Relaxed surfaces of ZrTaCo4 (F-43m)

Miller indices refer to the conventional cell with roughly a = 6.8 Å. A slab's termination, or an adsorbate's site, needn't be the most stable one. Unless it was free, the lattice is the bulk crystal's, which may come from another functional.

A (111) slab (12 Co, 3 Ta and 3 Zr atoms, net moment 14.1 μB), relaxed in r2SCAN with the first 6 atoms held:
18
Lattice="4.8394 0 0 -2.4197 4.191 0 0 0 25.3712" pbc="T T F"
Co 2.42 0.003 11.451
Co 1.213 2.094 11.451
Co 3.627 2.094 11.451
Ta 0 0 12.932
Co 2.42 1.397 13.423
Zr 0 2.794 13.92
Co 0 1.361 7.634
Co -1.241 3.511 7.634
Co 1.241 3.511 7.634
Ta 2.42 1.397 8.706
Co 0 2.794 9.54
Zr 0 0 9.956
Co 1.214 0.701 15.45
Co 3.625 0.701 15.45
Co 2.42 2.789 15.45
Ta 0 2.794 16.749
Co 0 0 17.404
Zr 2.42 1.397 17.9

A (100) slab (24 Co, 6 Ta and 6 Zr atoms, net moment 26.2 μB), relaxed in r2SCAN:
36
Lattice="6.8439 0 0 0 6.8439 0 0 0 25.2659" pbc="T T F"
Ta 5.133 1.711 7.924
Co 2.696 1.136 8.531
Co 0.726 2.286 8.531
Co 5.703 4.141 8.52
Co 4.563 6.125 8.52
Zr 3.123 3.719 8.94
Zr 0.299 6.547 8.94
Co 0.806 4.241 10.09
Co 2.616 6.025 10.09
Co 4.319 0.881 10.159
Co 5.947 2.541 10.159
Ta 1.711 1.711 10.832
Ta 5.133 5.133 10.839
Co 2.571 4.251 11.724
Co 0.851 6.015 11.724
Co 6.033 0.84 11.809
Co 4.233 2.582 11.809
Zr 3.402 0 12.633
Zr 0.02 3.422 12.633
Co 0.851 0.829 13.542
Co 2.571 2.593 13.542
Co 4.233 4.262 13.457
Co 6.033 6.004 13.457
Ta 5.133 1.711 14.427
Ta 1.711 5.133 14.434
Co 5.947 4.303 15.107
Co 4.319 5.963 15.107
Co 2.616 0.819 15.176
Co 0.806 2.603 15.176
Zr 0.299 0.297 16.326
Zr 3.123 3.125 16.326
Co 4.563 0.719 16.746
Co 5.703 2.703 16.746
Co 0.726 4.557 16.735
Co 2.696 5.708 16.735
Ta 5.133 5.133 17.342

A (311) slab (20 Co, 5 Ta and 5 Zr atoms, net moment 24.4 μB), relaxed in r2SCAN with the first 11 atoms held:
30
Lattice="4.8394 0 0 -2.4197 8.0252 0 0 0 24.5444" pbc="T T F"
Co 1.213 2.553 10.598
Co 3.627 2.553 10.598
Co 0 6.564 10.593
Ta 2.42 5.107 10.854
Co 2.42 0.733 11.627
Zr 0 4.377 12.401
Co 2.42 2.917 12.656
Co -1.213 6.93 12.661
Co 1.213 6.93 12.661
Ta 0 1.459 12.917
Co 2.42 5.11 13.691
Co 0 0.1 7.82
Zr 2.42 3.77 8.213
Co 0 2.256 8.529
Co -1.18 6.239 8.537
Co 1.18 6.239 8.537
Ta 2.42 0.684 8.789
Co 0 4.371 9.513
Zr 0 0.003 10.35
Zr 2.42 0.657 14.419
Co 1.209 3.281 14.749
Co 3.631 3.281 14.749
Co 2.42 7.265 14.71
Ta 0 5.746 15.02
Co 0 1.491 15.835
Co -1.141 7.667 16.626
Co 1.141 7.667 16.626
Ta 2.42 2.239 16.727
Co 0 3.782 16.735
Zr 2.42 5.215 16.767

A (110) slab (20 Co, 5 Ta and 5 Zr atoms, net moment 23.3 μB), relaxed in r2SCAN with the first 12 atoms held:
30
Lattice="4.8394 0 0 0 6.8439 0 0 0 25.8914" pbc="T T F"
Co 0 2.568 11.132
Co 2.42 5.99 11.127
Zr 0 0 12.339
Ta 2.42 1.711 12.339
Co 1.207 4.276 12.339
Co 3.632 4.276 12.339
Co 0 2.568 13.546
Co 2.42 5.99 13.552
Co 1.213 0.854 14.759
Co 3.627 0.854 14.759
Zr 2.42 3.422 14.759
Ta 0 5.133 14.759
Zr 0 6.75 7.322
Ta 2.42 1.761 7.823
Co 1.184 4.273 7.761
Co 3.656 4.273 7.761
Co 0 2.427 8.586
Co 2.42 6.079 8.57
Ta 0 5.259 9.84
Co 1.206 0.826 9.924
Co 3.634 0.826 9.924
Zr 2.42 3.485 10.001
Co 0 2.531 15.952
Co 2.42 5.996 15.953
Ta 2.42 1.825 17.19
Co 1.222 4.259 17.157
Co 3.617 4.259 17.157
Zr 0 6.77 17.258
Co 0 2.542 18.244
Co 2.42 6.32 18.203

A (331) slab (28 Co, 7 Ta and 7 Zr atoms, net moment 33 μB), relaxed in r2SCAN with the first 16 atoms held:
42
Lattice="4.8394 0 0 2.4197 10.5472 0 0 0 25.7967" pbc="T T F"
Co 2.42 0.001 11.226
Co 3.632 5.272 11.229
Co 6.046 5.272 11.229
Ta 2.42 2.776 11.818
Co 2.42 7.219 12.016
Zr 4.839 1.11 12.21
Co 4.839 3.887 12.796
Co 3.627 9.158 12.8
Co 6.052 9.158 12.8
Ta 4.839 6.661 13.388
Co 2.42 0.558 13.586
Zr 2.42 4.996 13.78
Co 1.213 2.496 14.37
Co 3.627 2.496 14.37
Co 2.42 7.773 14.366
Ta 0 0 14.958
Zr 4.839 0.434 7.637
Co 4.839 3.151 8.199
Co 3.606 8.17 8.361
Co 6.073 8.17 8.361
Zr 2.42 3.656 8.808
Co 4.839 10.116 8.803
Ta 4.839 5.533 8.912
Co 2.42 6.49 9.547
Co 1.2 1.435 9.661
Co 3.639 1.435 9.661
Ta 2.42 9.508 10.164
Co 4.839 3.314 10.53
Zr 4.839 7.803 10.665
Co 4.839 4.424 15.161
Zr 4.839 8.847 15.301
Co 2.42 1.146 15.928
Co 3.623 6.338 15.994
Co 6.056 6.338 15.994
Ta 2.42 4.049 16.547
Co 2.42 8.229 16.822
Zr 4.839 2.19 16.991
Co 3.657 10.154 17.317
Co 6.022 10.154 17.317
Co 4.839 4.884 17.457
Ta 4.839 7.647 17.789
Co 2.42 1.994 18.017

A (211) slab (32 Co, 8 Ta and 8 Zr atoms, net moment 38.6 μB), relaxed in r2SCAN with the first 18 atoms held:
48
Lattice="4.8394 0 0 0 11.8541 0 0 0 25.476" pbc="T T F"
Zr 0 0 10.991
Co 0 4.449 10.991
Ta 0 8.891 10.991
Co 2.42 10.371 10.988
Co 1.213 2.468 11.691
Co 3.627 2.468 11.691
Co 2.42 0.497 12.388
Ta 2.42 4.939 12.388
Co 0 6.42 12.385
Zr 2.42 7.903 12.388
Co 1.207 10.371 13.088
Co 3.632 10.371 13.088
Ta 0 0.988 13.785
Co 2.42 2.468 13.782
Zr 0 3.951 13.785
Co 0 8.4 13.785
Co 1.213 6.42 14.485
Co 3.627 6.42 14.485
Co 1.209 2.467 7.654
Co 3.631 2.467 7.654
Zr 0 8.07 8.177
Co 0 0.47 8.278
Co 2.42 6.245 8.252
Ta 0 5.031 8.426
Co 1.229 10.382 8.889
Co 3.61 10.382 8.889
Ta 2.42 0.83 9.301
Co 2.42 8.37 9.514
Co 0 2.499 9.63
Zr 2.42 3.858 9.611
Co 1.207 6.438 10.306
Co 3.633 6.438 10.306
Co 2.42 4.465 15.184
Ta 2.42 8.77 15.165
Co 0 10.341 15.215
Zr 2.42 11.785 15.165
Co 1.215 2.487 15.899
Co 3.624 2.487 15.899
Ta 0 4.88 16.423
Co 2.42 6.341 16.638
Co 0 0.606 16.696
Zr 0 7.887 16.835
Co 1.245 10.519 17.245
Co 3.594 10.519 17.245
Co 2.42 8.434 17.539
Ta 2.42 1.222 17.693
Co 0 2.845 17.921
Zr 2.42 4.265 18.068

A (210) slab (56 Co, 14 Ta and 14 Zr atoms, net moment 63.5 μB), relaxed in r2SCAN:
84
Lattice="6.8439 0 0 0 15.3035 0 0 0 25.7125" pbc="T T F"
Zr 6.625 0.104 7.712
Co 4.304 10.429 7.972
Co 1.054 2.754 8.084
Co 5.966 6.521 8.111
Co 2.463 14.346 8.207
Zr 3.847 2.886 8.511
Ta 1.856 5.288 8.631
Ta 5.013 12.902 8.594
Co 4.299 0.266 8.736
Co 6.136 4.25 8.69
Zr 0.129 10.574 8.733
Co 0.835 7.908 8.759
Co 2.47 11.914 8.791
Co 0.71 13.365 9.289
Co 6.084 1.926 9.434
Co 4.244 5.559 9.359
Co 2.567 9.559 9.402
Ta 4.871 8.33 9.579
Ta 1.807 0.94 9.779
Co 2.627 7.263 10.148
Co 0.942 3.489 10.248
Co 4.304 11.076 10.166
Co 5.994 14.945 10.258
Zr 6.765 6.159 10.601
Zr 3.302 13.784 10.657
Co 4.278 1.198 10.938
Co 0.847 8.776 10.923
Co 5.993 12.603 10.921
Co 2.598 4.992 10.999
Ta 4.956 3.787 11.168
Ta 1.552 11.401 11.226
Co 6.01 10.298 11.63
Co 2.61 2.697 11.743
Co 4.273 6.509 11.712
Co 0.823 14.135 11.724
Zr 6.841 1.584 12.08
Zr 3.503 9.207 12.056
Co 2.531 0.401 12.452
Co 0.851 4.239 12.514
Co 5.962 8.029 12.452
Co 4.277 11.876 12.461
Ta 1.756 6.887 12.856
Ta 5.171 14.538 12.856
Co 0.851 9.534 13.198
Co 4.277 1.897 13.252
Co 5.962 5.744 13.261
Co 2.531 13.372 13.26
Zr 6.841 12.19 13.632
Zr 3.503 4.567 13.657
Co 4.273 7.265 14.001
Co 2.61 11.076 13.97
Co 0.823 14.942 13.988
Co 6.01 3.475 14.082
Ta 1.552 2.372 14.487
Ta 4.956 9.986 14.545
Co 2.598 8.781 14.713
Co 5.993 1.17 14.791
Co 0.847 4.997 14.789
Co 4.278 12.575 14.774
Zr 6.765 7.614 15.111
Zr 3.302 15.293 15.056
Co 4.304 2.698 15.546
Co 0.942 10.284 15.465
Co 5.994 14.132 15.454
Co 2.627 6.51 15.565
Ta 1.807 12.833 15.933
Ta 4.871 5.443 16.133
Co 2.567 4.214 16.311
Co 6.084 11.847 16.278
Co 0.71 0.408 16.424
Co 4.244 8.214 16.354
Co 2.47 1.86 16.922
Zr 0.129 3.199 16.979
Co 0.835 5.865 16.953
Co 6.136 9.523 17.022
Co 4.299 13.507 16.977
Ta 5.013 0.871 17.118
Ta 1.856 8.486 17.081
Zr 3.847 10.888 17.201
Co 2.463 14.731 17.506
Co 5.966 7.252 17.602
Co 1.054 11.02 17.628
Co 4.304 3.344 17.741
Zr 6.625 13.669 18
